Relaxed point defects in KCuPtSe5 (P21/m)

Each is one defect in a periodic cell, named by the atoms that it adds and removes. Nearby atoms may have rearranged, and its site needn't be the most stable one. Unless it was free, the lattice is the bulk crystal's, which may come from another functional.

One interstitial Pt atom (Cu6K6Pt7Se30, charge +4), loosely relaxed in r2SCAN+rVV10:
49
Lattice="6.1344 7.2915 -0.0262 4.2515 0 8.6044 8.0172 -7.2915 -8.6568" pbc="T T T"
Cu 11.473 -1.884 -7.854
Se 12.561 0.008 -6.995
Se 8.561 -1.914 -5.242
K 8.384 -5.226 -4.688
K 5.501 -1.874 -3.985
K 11.603 -1.743 -4.03
Se 11.653 -5.61 -3.82
Se 11.521 1.806 -3.431
Se 13.762 -3.663 -1.959
Se 13.645 -0.125 -1.985
Se 7.576 -3.624 -1.903
Se 7.641 -0.113 -1.908
Se 7.898 3.689 -1.809
Se 15.303 -1.863 -1.582
Se 9.252 -1.89 -1.487
Se 11.029 -5.614 -1.439
Se 3.364 -1.785 -1.407
Cu 14.778 1.74 -1.095
Se 5.006 1.791 -1.066
Se 11.02 1.778 -1.13
Cu 8.612 1.72 -0.762
Pt 12.128 -3.738 -0.162
Pt 6.142 -0.123 0.017
Pt 12.144 -0.091 -0.042
Pt 12.201 3.603 0.007
Pt 6.28 3.592 0.052
Cu 9.79 -1.847 0.786
Cu 3.698 -1.55 0.936
Se 7.362 -1.955 1.133
Se 13.294 -1.937 1.068
Se 7.379 5.589 1.071
Se 15.138 1.704 1.224
Se 9.047 1.809 1.539
Se 2.716 2.124 1.508
Se 10.608 -3.84 1.75
Se 4.59 3.587 1.802
Se 10.667 0.039 1.937
Se 10.638 3.617 1.892
Se 5.295 0.291 2.267
Pt 2.965 0.074 2.937
Se 6.529 -1.419 3.394
Se 7.134 5.991 3.437
K 12.833 1.63 3.806
K 6.94 2.441 4
K 9.886 5.061 5.129
Se 9.786 1.713 5.26
Se 5.955 -0.079 6.619
Cu 6.75 1.771 7.82
Pt 4.287 -0.006 8.445

One interstitial Pt atom (Cu6K6Pt7Se30, charge -2), loosely relaxed in r2SCAN+rVV10:
49
Lattice="6.1344 7.2915 -0.0262 4.2515 0 8.6044 8.0172 -7.2915 -8.6568" pbc="T T T"
Cu 11.678 -1.761 -7.75
Se 12.709 0.108 -6.742
Se 8.735 -1.549 -5.076
K 8.421 -4.798 -4.717
K 11.856 -1.923 -4.037
K 5.592 -1.832 -3.923
Se 11.6 -5.531 -3.764
Se 11.593 1.804 -3.538
Se 7.697 -0.084 -1.988
Se 7.847 3.637 -2.027
Se 13.854 -0.053 -1.93
Se 7.731 -3.595 -1.835
Se 13.872 -3.6 -1.743
Se 3.222 -1.785 -1.621
Se 9.369 -1.814 -1.498
Se 15.507 -1.767 -1.458
Se 11.174 -5.373 -1.178
Se 4.903 1.813 -1.165
Se 11.111 1.799 -1.214
Cu 8.804 -5.49 -0.929
Cu 8.667 1.763 -0.916
Pt 6.272 3.635 -0.123
Pt 6.127 0.012 -0.05
Pt 12.297 0.012 -0.023
Pt 12.249 3.654 -0.042
Pt 12.251 -3.592 0.117
Cu 3.671 -1.818 0.675
Cu 9.694 -1.748 0.818
Se 7.356 5.463 0.975
Se 7.282 -1.803 1.136
Se 13.492 -1.757 1.209
Se 9.022 1.806 1.388
Se 15.2 1.781 1.417
Se 2.664 1.416 1.556
Se 4.666 3.585 1.699
Se 10.638 3.585 1.805
Se 10.56 -3.64 1.867
Se 4.596 0.019 1.867
Se 10.699 0.09 1.866
Se 6.901 5.596 3.415
Se 6.812 -1.848 3.459
Pt 2.224 0.149 3.81
K 6.642 1.857 3.804
K 12.81 1.86 3.82
K 9.866 4.938 4.778
Se 9.65 1.605 5.068
Se 5.658 -0.099 6.499
Cu 6.701 1.62 7.786
Pt 4.249 0.021 8.536

One interstitial Pt atom (Cu6K6Pt7Se30, charge -4, atomic moments summing to 1.5 μB), loosely relaxed in r2SCAN+rVV10:
49
Lattice="6.1344 7.2915 -0.0262 4.2515 0 8.6044 8.0172 -7.2915 -8.6568" pbc="T T T"
Cu 11.625 -1.832 -7.767
Se 12.573 0.089 -6.852
Se 8.809 -1.488 -4.921
K 8.466 -5.688 -4.55
K 11.877 -1.692 -4.132
K 5.701 -1.888 -3.866
Se 11.535 -5.888 -3.752
Se 11.521 1.787 -3.535
Se 13.945 -3.536 -2.096
Se 7.775 -3.639 -1.965
Se 7.595 -0.012 -1.981
Se 13.888 -0.162 -1.857
Se 7.737 3.718 -1.823
Se 9.666 -2.005 -1.653
Se 15.689 -1.718 -1.506
Se 11.067 -5.459 -1.43
Se 3.255 -1.804 -1.441
Pt 11.712 -3.119 -1.175
Se 11.13 1.653 -1.208
Se 4.891 1.84 -1.055
Cu 8.696 1.756 -0.936
Cu 14.816 1.772 -0.939
Pt 12.186 -0.346 -0.093
Pt 12.349 3.506 -0.09
Pt 12.388 -7.022 0.01
Pt 6.159 -0.037 -0.012
Pt 6.102 3.707 0.033
Cu 9.908 -1.991 0.711
Cu 3.631 -1.82 0.884
Se 7.425 -1.916 1.021
Pt 12.863 -4.25 1.103
Se 7.319 5.563 1.148
Se 13.504 -1.909 1.355
Se 9.064 1.736 1.398
Se 15.029 1.653 1.397
Se 2.644 1.929 1.611
Se 10.715 3.506 1.766
Se 10.687 -0.042 1.895
Se 4.526 3.574 1.92
Se 10.631 -3.821 2.022
Se 4.721 -0.06 1.957
Se 7.048 -2.055 3.393
Se 6.933 5.432 3.477
K 6.607 1.849 3.83
K 12.694 1.832 3.943
K 10.01 5.376 4.606
Se 9.516 1.964 5.177
Se 5.865 -0.03 6.673
Cu 6.653 1.913 7.85

One interstitial Pt atom (Cu6K6Pt7Se30, charge +1, atomic moments summing to 0.8 μB), loosely relaxed in r2SCAN+rVV10:
49
Lattice="6.1344 7.2915 -0.0262 4.2515 0 8.6044 8.0172 -7.2915 -8.6568" pbc="T T T"
Cu 11.584 -1.813 -7.817
Se 12.558 0.082 -6.836
Se 8.583 -1.884 -5.277
K 8.577 -5.342 -4.754
K 5.552 -1.871 -3.92
K 11.401 -1.212 -3.91
Se 11.763 -5.533 -3.706
Se 11.629 1.985 -3.585
Se 13.962 -3.617 -1.997
Se 13.852 -0.077 -2
Se 7.702 -3.573 -1.935
Se 7.675 -0.111 -1.914
Se 7.667 3.683 -1.85
Se 9.32 -1.835 -1.451
Se 15.567 -1.742 -1.543
Se 3.193 -1.889 -1.368
Se 11.173 -5.498 -1.327
Se 11.108 1.819 -1.28
Cu 8.756 -5.472 -1.065
Se 4.974 1.772 -1.15
Cu 8.705 1.776 -0.988
Pt 12.293 -3.666 -0.177
Pt 12.264 -0.022 -0.126
Pt 12.262 3.608 -0.075
Pt 6.128 -0.052 0.009
Pt 6.098 3.593 0.06
Cu 9.698 -1.847 0.865
Cu 9.639 5.401 0.933
Se 13.414 -1.846 1.036
Se 7.286 -1.896 1.158
Se 15.196 1.814 1.24
Se 7.22 5.426 1.206
Se 9.066 1.762 1.333
Se 2.824 1.664 1.432
Se 10.722 -3.76 1.731
Se 10.714 0.042 1.796
Se 10.686 3.5 1.812
Se 4.54 -0.001 1.884
Se 4.433 3.54 1.885
Se 6.76 -2.067 3.461
Se 6.627 5.463 3.583
K 6.993 1.128 3.793
K 12.834 1.788 3.799
Pt 5.192 3.608 4.272
K 9.811 5.267 4.638
Se 9.804 1.813 5.163
Se 5.829 -0.157 6.716
Cu 6.806 1.73 7.703
Pt 10.378 7.254 8.558

One interstitial Pt atom (Cu6K6Pt7Se30, charge +3, atomic moments summing to 0.8 μB), loosely relaxed in r2SCAN+rVV10:
49
Lattice="6.1344 7.2915 -0.0262 4.2515 0 8.6044 8.0172 -7.2915 -8.6568" pbc="T T T"
Cu 11.502 -1.847 -7.829
Se 12.59 0.033 -6.947
Se 8.59 -1.865 -5.185
K 8.438 -5.225 -4.661
K 5.508 -1.867 -3.978
K 11.657 -1.772 -4.01
Se 11.639 -5.628 -3.751
Se 11.547 1.825 -3.45
Se 13.689 -0.102 -1.962
Se 7.602 -3.619 -1.888
Se 13.771 -3.642 -1.913
Se 7.649 -0.13 -1.925
Se 7.824 3.632 -1.847
Se 9.275 -1.888 -1.47
Se 3.278 -1.818 -1.479
Se 15.33 -1.848 -1.544
Se 11.052 -5.544 -1.372
Se 4.968 1.741 -1.109
Se 11.043 1.795 -1.145
Cu 14.792 1.762 -1.037
Cu 8.625 1.7 -0.793
Pt 12.161 -3.693 -0.096
Pt 6.166 -0.106 0.022
Pt 12.18 -0.054 -0.023
Pt 6.171 3.578 0.005
Pt 12.217 3.616 0.013
Cu 9.805 -1.842 0.8
Cu 3.68 -1.643 0.853
Se 7.326 5.503 0.991
Se 7.371 -1.937 1.149
Se 13.327 -1.89 1.117
Se 15.153 1.73 1.286
Se 9.042 1.82 1.51
Se 2.651 2.045 1.484
Se 10.627 -3.812 1.808
Se 4.517 3.55 1.788
Se 10.67 0.063 1.928
Se 10.642 3.623 1.888
Se 5.311 0.34 2.266
Pt 2.998 0.027 2.85
Se 6.513 -1.394 3.396
Se 7.164 5.958 3.362
K 12.836 1.628 3.832
K 6.908 2.492 4.009
K 9.857 5.056 5.104
Se 9.767 1.673 5.207
Se 5.879 -0.091 6.582
Cu 6.76 1.743 7.776
Pt 4.254 -0.02 8.445

One interstitial Pt atom (Cu6K6Pt7Se30, charge -1, atomic moments summing to 0.7 μB), loosely relaxed in r2SCAN+rVV10:
49
Lattice="6.1344 7.2915 -0.0262 4.2515 0 8.6044 8.0172 -7.2915 -8.6568" pbc="T T T"
Cu 11.67 -1.78 -7.758
Se 12.686 0.116 -6.795
Se 8.713 -1.619 -5.158
K 8.355 -4.84 -4.727
K 5.587 -1.833 -3.957
K 11.822 -1.813 -4.023
Se 11.561 -5.341 -3.662
Se 11.564 1.785 -3.54
Se 7.669 -0.089 -1.981
Se 13.852 -0.083 -1.968
Se 7.788 3.635 -1.953
Se 7.7 -3.584 -1.867
Se 13.924 -3.614 -1.853
Se 3.211 -1.815 -1.576
Se 9.338 -1.812 -1.525
Se 15.514 -1.796 -1.478
Se 11.128 -5.437 -1.254
Se 11.099 1.786 -1.22
Se 4.925 1.81 -1.107
Cu 14.864 1.795 -0.989
Cu 8.668 1.743 -0.915
Pt 12.287 -0.025 -0.068
Pt 12.241 3.638 -0.053
Pt 12.282 -3.643 -0.028
Pt 6.13 -0.014 -0.018
Pt 6.225 3.645 -0.042
Cu 3.673 -1.821 0.717
Cu 9.706 -1.758 0.784
Se 7.357 5.488 1.032
Se 7.29 -1.839 1.138
Se 13.476 -1.812 1.13
Se 9.028 1.785 1.397
Se 15.208 1.794 1.352
Se 2.746 1.516 1.584
Se 10.61 -3.661 1.762
Se 10.71 0.069 1.848
Se 4.665 3.623 1.833
Se 10.64 3.561 1.804
Se 4.6 0.001 1.905
Se 6.819 -1.872 3.456
Se 6.968 5.687 3.453
K 6.648 1.778 3.831
K 12.795 1.849 3.818
Pt 2.281 0.231 3.885
K 9.896 4.973 4.764
Se 9.646 1.665 5.146
Se 5.772 -0.098 6.579
Cu 6.729 1.68 7.835
Pt 4.26 0.001 8.517

One interstitial Pt atom (Cu6K6Pt7Se30, charge -3, atomic moments summing to 0.7 μB), loosely relaxed in r2SCAN+rVV10:
49
Lattice="6.1344 7.2915 -0.0262 4.2515 0 8.6044 8.0172 -7.2915 -8.6568" pbc="T T T"
Cu 11.725 -1.733 -7.691
Se 12.778 0.134 -6.688
Se 8.78 -1.447 -4.925
K 8.605 -4.815 -4.71
K 11.924 -1.802 -3.979
K 5.6 -1.834 -3.812
Se 11.661 1.836 -3.526
Se 7.824 3.586 -2.051
Se 7.76 -0.101 -1.963
Se 7.775 -3.592 -1.81
Se 13.968 -0.006 -1.849
Se 3.196 -1.853 -1.714
Se 13.67 -3.554 -1.581
Se 9.421 -1.824 -1.437
Se 15.512 -1.811 -1.393
Se 4.833 1.727 -1.287
Se 11.164 1.808 -1.209
Se 11.243 -5.131 -1.012
Cu 8.731 1.753 -0.945
Cu 8.862 -5.427 -0.803
Pt 12.205 -7.192 -0.152
Pt 6.147 3.582 -0.233
Pt 6.09 -0.021 -0.107
Pt 6.152 -3.631 0.007
Pt 12.365 0.071 0.038
Pt 12.208 -3.438 0.414
Cu 3.685 -1.869 0.553
Se 7.29 5.426 0.793
Cu 9.761 -1.764 0.867
Se 7.286 -1.771 1.144
Se 2.591 1.411 1.335
Se 13.559 -1.635 1.361
Se 9.059 1.8 1.36
Se 15.212 1.782 1.545
Se 4.608 3.536 1.672
Se 4.488 -0.013 1.761
Se 10.629 3.607 1.797
Se 10.733 0.112 1.89
Se 10.501 -3.601 2.116
Se 6.871 5.474 3.247
Se 6.799 -1.778 3.463
K 6.666 1.795 3.649
Pt 2.233 -0.072 3.751
K 12.833 1.916 3.836
Se 3.706 1.49 4.761
K 9.805 4.796 4.808
Se 9.667 1.523 4.981
Se 5.287 0.054 6.252
Cu 6.588 1.573 7.585

One interstitial Se atom (Cu6K6Pt6Se31, charge +2), relaxed in r2SCAN+rVV10:
49
Lattice="6.1344 7.2915 -0.0262 4.2515 0 8.6044 8.0172 -7.2915 -8.6568" pbc="T T T"
Cu 11.677 -1.793 -7.825
Se 12.669 0.074 -6.766
Se 8.676 -1.577 -5.22
K 8.534 -4.778 -4.825
K 5.548 -1.859 -3.974
K 11.705 -1.747 -3.997
Se 11.728 1.802 -3.56
Se 11.544 -5.284 -3.497
Se 13.883 -0.094 -2.089
Se 7.796 3.657 -1.952
Se 7.73 -3.565 -1.886
Se 13.822 -3.565 -1.903
Se 7.633 -0.081 -1.87
Se 3.197 -1.793 -1.567
Se 9.322 -1.782 -1.458
Se 15.498 -1.85 -1.525
Se 11.151 1.832 -1.276
Se 11.064 -5.454 -1.164
Se 4.95 1.78 -1.223
Cu 8.713 1.792 -0.939
Cu 14.68 1.732 -0.833
Pt 12.397 0.076 -0.112
Pt 6.187 3.601 -0.096
Pt 6.139 -3.643 -0.037
Pt 12.238 -3.611 -0.036
Pt 6.017 -0.081 -0.007
Cu 3.768 -1.735 0.695
Cu 9.672 -1.782 0.861
Se 7.359 5.452 1.018
Se 13.475 -1.788 1.091
Se 7.26 -1.827 1.174
Se 9.099 1.781 1.365
Se 15.229 1.788 1.433
Se 2.917 1.854 1.389
Se 10.631 -3.662 1.818
Se 10.794 0.078 1.762
Se 4.603 3.56 1.77
Se 10.682 3.571 1.788
Se 4.527 0.099 1.968
Se 6.891 5.285 3.355
Se 6.678 -1.787 3.455
K 12.88 1.855 3.849
K 6.719 1.74 3.876
Se 2.126 -0.012 4.256
K 9.874 4.775 4.731
Se 9.753 1.569 5.089
Se 5.756 -0.078 6.628
Cu 6.76 1.782 7.683
Pt 4.261 -0.001 8.573

One interstitial Se atom (Cu6K6Pt6Se31, charge -2), loosely relaxed in r2SCAN+rVV10:
49
Lattice="6.1344 7.2915 -0.0262 4.2515 0 8.6044 8.0172 -7.2915 -8.6568" pbc="T T T"
Cu 11.72 -1.849 -7.806
Se 12.683 0.112 -6.734
Se 8.709 -1.596 -5.159
K 8.53 -4.839 -4.855
K 11.772 -1.714 -3.99
K 5.587 -1.856 -3.932
Se 11.642 -5.267 -3.543
Se 11.633 1.821 -3.538
Se 7.692 -0.077 -1.99
Se 7.883 3.621 -1.99
Se 7.76 -3.588 -1.873
Se 13.715 -3.555 -1.933
Se 13.902 -0.084 -1.918
Se 3.205 -1.765 -1.546
Se 9.378 -1.796 -1.505
Se 15.656 -1.686 -1.475
Se 11.102 -5.454 -1.2
Se 11.141 1.784 -1.214
Se 4.918 1.852 -1.239
Cu 8.667 1.743 -0.866
Cu 14.847 1.802 -0.906
Pt 12.317 -0.033 -0.05
Pt 6.101 0.053 -0.067
Pt 6.28 3.644 -0.109
Pt 6.146 -3.643 -0.035
Pt 12.169 -3.638 -0.019
Cu 3.595 -1.823 0.782
Cu 9.714 -1.727 0.805
Se 7.271 -1.764 1.107
Se 13.504 -1.834 1.119
Se 7.339 5.452 1.066
Se 2.654 1.594 1.316
Se 9.056 1.801 1.419
Se 15.231 1.769 1.426
Se 4.484 0.096 1.779
Se 4.719 3.574 1.791
Se 10.675 3.588 1.783
Se 10.567 -3.622 1.851
Se 10.745 0.082 1.882
Se 6.79 -1.807 3.429
Se 6.784 5.276 3.423
K 6.637 1.698 3.833
K 12.846 1.852 3.816
Se 8.243 7.25 4.233
K 9.912 4.83 4.752
Se 9.716 1.593 5.04
Se 5.738 -0.121 6.592
Cu 6.712 1.854 7.634
Pt 4.258 -0.009 8.573

One interstitial Se atom (Cu6K6Pt6Se31, charge -4), loosely relaxed in r2SCAN+rVV10:
49
Lattice="6.1344 7.2915 -0.0262 4.2515 0 8.6044 8.0172 -7.2915 -8.6568" pbc="T T T"
Cu 11.618 -1.805 -7.604
Se 12.927 0.031 -6.947
Se 8.744 -1.592 -5.003
K 8.57 -4.944 -4.808
K 11.878 -1.554 -3.987
K 5.67 -1.904 -3.884
Se 11.668 -4.96 -3.604
Se 11.597 1.776 -3.563
Se 7.895 -3.529 -1.978
Se 7.686 -0.044 -2.002
Se 7.806 3.652 -1.949
Se 13.817 -3.45 -1.776
Se 13.884 -0.03 -1.782
Se 3.182 -1.75 -1.61
Se 9.458 -1.691 -1.541
Se 11.096 -5.247 -1.298
Se 15.527 -1.776 -1.31
Se 4.926 1.805 -1.248
Se 11.153 1.873 -1.163
Cu 8.764 1.791 -0.898
Cu 14.816 1.887 -0.827
Pt 6.125 3.707 -0.186
Pt 6.346 -3.593 -0.068
Pt 6.07 -0.005 -0.071
Pt 12.242 -3.551 0.097
Pt 12.246 0.033 0.052
Cu 9.539 5.469 0.708
Cu 9.822 -1.788 0.759
Se 7.12 5.627 0.961
Se 7.351 -1.775 1.098
Se 13.451 -1.747 1.276
Se 8.555 1.277 1.407
Se 2.901 1.817 1.413
Se 15.281 1.727 1.456
Se 10.669 3.594 1.495
Se 4.457 -0.014 1.78
Se 4.696 3.556 1.825
Se 10.563 -3.668 1.924
Se 10.598 0.124 1.925
Se 6.982 -1.846 3.462
K 12.783 1.976 3.677
K 6.641 1.562 3.797
Se 6.849 4.731 3.979
Se 7.908 6.837 4.114
K 10.072 4.805 4.444
Se 9.708 1.548 5.039
Se 5.819 -0.009 6.393
Cu 6.692 1.81 7.714
Pt 4.313 0.141 8.246

One interstitial Se atom (Cu6K6Pt6Se31, charge +3, atomic moments summing to 0.8 μB), relaxed in r2SCAN+rVV10:
49
Lattice="6.1344 7.2915 -0.0262 4.2515 0 8.6044 8.0172 -7.2915 -8.6568" pbc="T T T"
Cu 11.694 -1.771 -7.889
Se 12.669 0.08 -6.766
Se 8.729 -1.554 -5.293
K 8.563 -4.738 -4.794
K 5.549 -1.877 -3.996
K 11.708 -1.752 -3.978
Se 11.756 1.799 -3.572
Se 11.561 -5.297 -3.493
Se 13.888 -0.057 -2.134
Se 7.727 -3.552 -1.884
Se 13.856 -3.568 -1.944
Se 7.753 3.664 -1.921
Se 7.602 -0.079 -1.84
Se 15.516 -1.839 -1.588
Se 3.186 -1.809 -1.549
Se 9.309 -1.766 -1.457
Se 11.14 1.856 -1.3
Se 11.074 -5.454 -1.17
Se 4.915 1.745 -1.156
Cu 8.712 1.796 -0.949
Cu 14.7 1.739 -0.843
Pt 12.284 -3.616 -0.068
Pt 12.423 0.125 -0.141
Pt 6.147 3.605 -0.069
Pt 6.135 -3.641 -0.037
Pt 5.992 -0.125 0.021
Cu 3.74 -1.732 0.719
Cu 9.691 -1.794 0.855
Se 13.501 -1.752 1.023
Se 7.357 5.445 1.028
Se 7.271 -1.85 1.198
Se 9.109 1.759 1.357
Se 15.25 1.807 1.424
Se 2.899 1.85 1.454
Se 10.822 0.074 1.73
Se 10.685 -3.668 1.787
Se 4.569 3.572 1.801
Se 10.68 3.552 1.785
Se 4.527 0.071 2.017
Se 6.876 5.29 3.352
Se 6.646 -1.786 3.466
K 6.717 1.752 3.851
K 12.873 1.866 3.865
Se 2.133 -0.007 4.261
K 9.848 4.728 4.698
Se 9.696 1.538 5.163
Se 5.758 -0.088 6.633
Cu 6.717 1.773 7.755
Pt 4.26 -0.007 8.574

One interstitial Se atom (Cu6K6Pt6Se31, charge +1, atomic moments summing to 0.8 μB), loosely relaxed in r2SCAN+rVV10:
49
Lattice="6.1344 7.2915 -0.0262 4.2515 0 8.6044 8.0172 -7.2915 -8.6568" pbc="T T T"
Cu 11.633 -1.777 -7.785
Se 12.664 0.078 -6.762
Se 8.673 -1.584 -5.181
K 8.522 -4.795 -4.837
K 5.557 -1.866 -3.957
K 11.717 -1.719 -3.97
Se 11.689 1.814 -3.554
Se 11.582 -5.299 -3.522
Se 13.861 -0.085 -2.007
Se 7.74 -3.576 -1.888
Se 13.826 -3.566 -1.889
Se 7.676 -0.103 -1.934
Se 7.818 3.648 -1.945
Se 3.204 -1.791 -1.552
Se 9.349 -1.807 -1.466
Se 15.479 -1.835 -1.488
Se 11.144 1.819 -1.257
Se 11.091 -5.449 -1.177
Se 4.969 1.785 -1.247
Cu 8.729 1.749 -0.964
Cu 14.734 1.773 -0.86
Pt 12.328 0.03 -0.086
Pt 6.189 3.604 -0.11
Pt 6.141 -3.646 -0.039
Pt 12.235 -3.612 -0.022
Pt 6.085 -0.036 -0.036
Cu 3.712 -1.777 0.722
Cu 9.681 -1.751 0.857
Se 7.338 5.443 1.036
Se 7.271 -1.816 1.148
Se 13.448 -1.791 1.121
Se 2.936 1.841 1.364
Se 9.071 1.805 1.356
Se 15.225 1.786 1.419
Se 10.61 -3.654 1.815
Se 10.745 0.1 1.82
Se 4.595 3.569 1.755
Se 10.679 3.573 1.786
Se 4.551 0.089 1.885
Se 6.721 -1.803 3.442
Se 6.851 5.294 3.383
K 6.706 1.722 3.846
K 12.867 1.859 3.83
Se 2.125 -0.008 4.267
K 9.891 4.794 4.74
Se 9.75 1.576 5.057
Se 5.763 -0.08 6.632
Cu 6.781 1.783 7.661
Pt 4.263 -0.001 8.578

One interstitial Se atom (Cu6K6Pt6Se31, charge -1, atomic moments summing to 0.7 μB), loosely relaxed in r2SCAN+rVV10:
49
Lattice="6.1344 7.2915 -0.0262 4.2515 0 8.6044 8.0172 -7.2915 -8.6568" pbc="T T T"
Cu 11.685 -1.825 -7.795
Se 12.657 0.093 -6.763
Se 8.685 -1.591 -5.15
K 8.531 -4.838 -4.846
K 11.746 -1.727 -3.981
K 5.57 -1.861 -3.933
Se 11.657 -5.263 -3.54
Se 11.644 1.814 -3.534
Se 7.703 -0.09 -1.993
Se 7.866 3.641 -1.963
Se 7.744 -3.582 -1.886
Se 13.802 -3.56 -1.895
Se 13.857 -0.08 -1.93
Se 3.212 -1.775 -1.521
Se 9.373 -1.808 -1.509
Se 15.521 -1.792 -1.471
Se 11.12 -5.434 -1.208
Se 4.954 1.832 -1.241
Se 11.131 1.796 -1.22
Cu 8.675 1.738 -0.888
Cu 14.847 1.802 -0.945
Pt 6.128 0.037 -0.063
Pt 6.242 3.641 -0.109
Pt 6.141 -3.641 -0.04
Pt 12.226 -3.619 -0.009
Pt 12.294 -0.02 -0.049
Cu 3.581 -1.811 0.806
Cu 9.719 -1.731 0.8
Se 7.283 -1.783 1.11
Se 13.478 -1.808 1.144
Se 7.319 5.458 1.069
Se 2.764 1.666 1.34
Se 9.052 1.809 1.406
Se 15.223 1.785 1.385
Se 10.587 -3.638 1.822
Se 4.528 0.086 1.794
Se 4.663 3.566 1.773
Se 10.674 3.589 1.78
Se 10.724 0.093 1.878
Se 6.784 -1.811 3.424
Se 6.785 5.312 3.432
K 6.664 1.706 3.823
K 12.857 1.868 3.812
Se 8.236 7.239 4.238
K 9.917 4.831 4.747
Se 9.736 1.599 5.046
Se 5.754 -0.105 6.605
Cu 6.76 1.794 7.641
Pt 4.251 -0.006 8.563

K in place of one Cu atom (Cu5K7Pt6Se30, charge -2), relaxed in r2SCAN+rVV10:
48
Lattice="6.1344 7.2915 -0.0262 4.2515 0 8.6044 8.0172 -7.2915 -8.6568" pbc="T T T"
Cu 11.698 -1.787 -7.942
Se 12.914 -0.166 -6.71
Se 11.048 0.983 -5.868
Se 8.747 -1.835 -5.173
K 8.432 -5.232 -4.731
K 5.564 -1.903 -4.238
K 11.751 -1.967 -4.02
Se 11.585 -5.534 -3.573
Se 11.434 1.781 -3.511
Se 14.077 -3.492 -2.126
Se 13.575 -0.051 -2.089
Se 7.3 -3.404 -2.022
Se 7.722 3.719 -1.983
Se 7.603 0.048 -1.937
Se 3.274 -1.836 -1.58
Se 9.113 -1.824 -1.621
Se 15.463 -1.553 -1.632
Se 11.254 -5.371 -1.193
Se 4.89 1.856 -1.22
Se 10.98 1.903 -1.036
Cu 8.559 1.86 -0.748
Pt 12.545 -3.555 -0.199
Pt 6.13 3.653 -0.111
Pt 12.15 -0.008 -0.049
Pt 0.159 0.063 -0.029
Pt 6.069 0.064 -0.036
K 14.608 1.974 0.04
Pt 5.926 -3.485 0.051
Cu 9.755 -1.885 0.64
Cu 3.677 -1.825 0.736
Se 7.273 -1.749 1.13
Se 13.514 -1.732 1.09
Se 7.397 5.4 1.061
Se 2.845 1.83 1.411
Se 10.807 -3.781 1.478
Se 9.012 1.827 1.577
Se 10.605 -0.012 1.84
Se 4.53 3.568 1.774
Se 4.495 0.085 1.864
Se 10.632 3.614 2.009
Se 6.746 -1.764 3.449
Se 6.975 5.141 3.37
K 6.587 1.758 3.822
K 12.568 1.738 3.91
K 9.84 5.565 4.724
Se 9.567 1.865 5.06
Se 5.886 -0.061 6.596
Cu 6.701 1.864 7.715

K in place of one Cu atom (Cu5K7Pt6Se30, charge -1, atomic moments summing to 0.7 μB), loosely relaxed in r2SCAN+rVV10:
48
Lattice="6.1344 7.2915 -0.0262 4.2515 0 8.6044 8.0172 -7.2915 -8.6568" pbc="T T T"
Cu 11.699 -1.78 -7.938
Se 12.925 -0.18 -6.689
Se 11.238 1.341 -6.01
Se 8.799 -1.732 -5.2
K 8.455 -5.238 -4.702
K 5.549 -1.682 -4.161
K 11.774 -1.99 -4.017
Se 11.572 -5.528 -3.517
Se 11.462 1.728 -3.503
Se 7.263 -3.396 -2.099
Se 13.61 -0.093 -2.089
Se 13.979 -3.541 -2.046
Se 7.72 3.707 -1.981
Se 7.587 0.051 -1.942
Se 9.084 -1.836 -1.67
Se 3.289 -1.869 -1.565
Se 15.433 -1.634 -1.635
Se 11.26 -5.469 -1.168
Se 4.881 1.861 -1.224
Se 10.939 1.865 -1.075
Cu 8.53 1.852 -0.747
Pt 12.468 -3.62 -0.112
Pt 12.162 -0.005 -0.08
Pt 6.041 0.051 -0.052
K 14.604 2.043 -0.07
Pt 6.13 3.634 -0.102
Pt 0.186 0.002 0.006
Pt 12.038 3.78 -0.044
Cu 9.679 -1.861 0.622
Cu 3.695 -1.847 0.75
Se 7.236 -1.771 1.086
Se 13.504 -1.728 1.065
Se 7.419 5.35 1.08
Se 2.852 1.825 1.438
Se 8.996 1.828 1.57
Se 10.797 -3.619 1.661
Se 10.594 0 1.787
Se 4.527 3.569 1.776
Se 4.495 0.075 1.867
Se 10.657 3.572 1.982
Se 6.749 -1.812 3.407
Se 6.983 5.133 3.388
K 6.581 1.749 3.845
K 12.618 1.706 3.881
K 9.857 5.542 4.725
Se 9.579 1.886 5.061
Se 5.91 -0.105 6.639
Cu 6.71 1.828 7.739

K in place of one Pt atom (Cu6K7Pt5Se30, charge +1), loosely relaxed in r2SCAN+rVV10:
48
Lattice="6.1344 7.2915 -0.0262 4.2515 0 8.6044 8.0172 -7.2915 -8.6568" pbc="T T T"
Cu 11.451 -1.804 -7.681
Se 12.474 0.048 -6.734
Se 8.524 -1.896 -5.132
K 8.574 -5.504 -4.849
K 11.599 -1.895 -3.978
K 5.419 -1.515 -3.957
Se 11.656 1.771 -3.486
Se 11.527 -5.498 -3.398
Se 7.553 -3.554 -2.12
Se 7.721 -0.068 -2.015
Se 13.738 -0.113 -1.933
Se 13.68 -3.681 -1.835
Se 7.765 3.767 -1.824
Se 9.292 -1.856 -1.612
Se 15.308 -1.885 -1.435
Se 3.476 -1.977 -1.348
Se 10.76 -5.239 -1.192
Se 11.039 1.753 -1.206
Se 5.041 1.915 -1.205
Cu 8.579 1.772 -0.811
Cu 14.5 1.959 -0.825
Pt 6.203 0.032 -0.097
Pt 12.315 3.559 -0.112
Pt 12.064 -3.604 0.012
Pt 12.18 -0.07 -0.035
Pt 6.254 3.565 0.116
Cu 9.819 -1.827 0.691
Cu 3.704 -1.813 0.992
Se 7.362 -1.846 0.994
Se 13.331 -1.881 1.184
Se 2.95 1.731 1.358
Se 9.112 1.83 1.464
Se 15.097 1.758 1.472
Se 7.486 5.217 1.464
Se 10.864 3.524 1.847
Se 4.484 3.564 1.816
Se 10.681 0.049 1.893
Se 4.722 0.111 1.881
Se 10.545 -3.721 1.965
Se 6.759 -1.779 3.273
Se 6.672 5.568 3.636
K 6.73 2.101 3.827
K 12.869 1.787 3.927
K 9.83 5.407 4.489
Se 9.824 2.018 5.096
Se 6.654 -0.103 6.212
Cu 6.863 1.747 7.623
K 10.242 6.653 7.725
